Relaxed surfaces of Os2SeAs3 (C2/m)

Miller indices refer to the conventional cell with roughly a = 10.7 Å, b = 6.3 Å, c = 6.2 Å, beta = 90.3°. A slab's termination, or an adsorbate's site, needn't be the most stable one. Unless it was free, the lattice is the bulk crystal's, which may come from another functional.

A (110) slab (12 As, 8 Os and 4 Se atoms), relaxed in r2SCAN+rVV10:
24
Lattice="6.1288 0 0 0.0575 6.1764 0 0 0 23.7919" pbc="T T F"
Se 5.394 4.575 7.3
As 3.862 1.442 7.403
Os 6.063 2.333 7.997
Os 3.166 5.431 8.036
As 0.887 0.123 8.194
As 2.267 3.16 8.172
As 5.244 2.958 10.051
As 3.922 6.122 10.137
Os 6.132 0.748 10.615
Os 3.085 3.822 10.579
As 2.263 1.563 11.022
Se 0.819 4.633 10.983
Se 5.367 1.543 12.809
As 3.924 4.614 12.77
Os 3.102 2.354 13.213
Os 0.054 5.428 13.177
As 2.264 0.055 13.655
As 0.942 3.219 13.741
As 3.92 3.017 15.62
As 5.299 6.054 15.598
Os 3.021 0.746 15.756
Os 0.123 3.843 15.794
As 2.324 4.734 16.389
Se 0.792 1.602 16.492
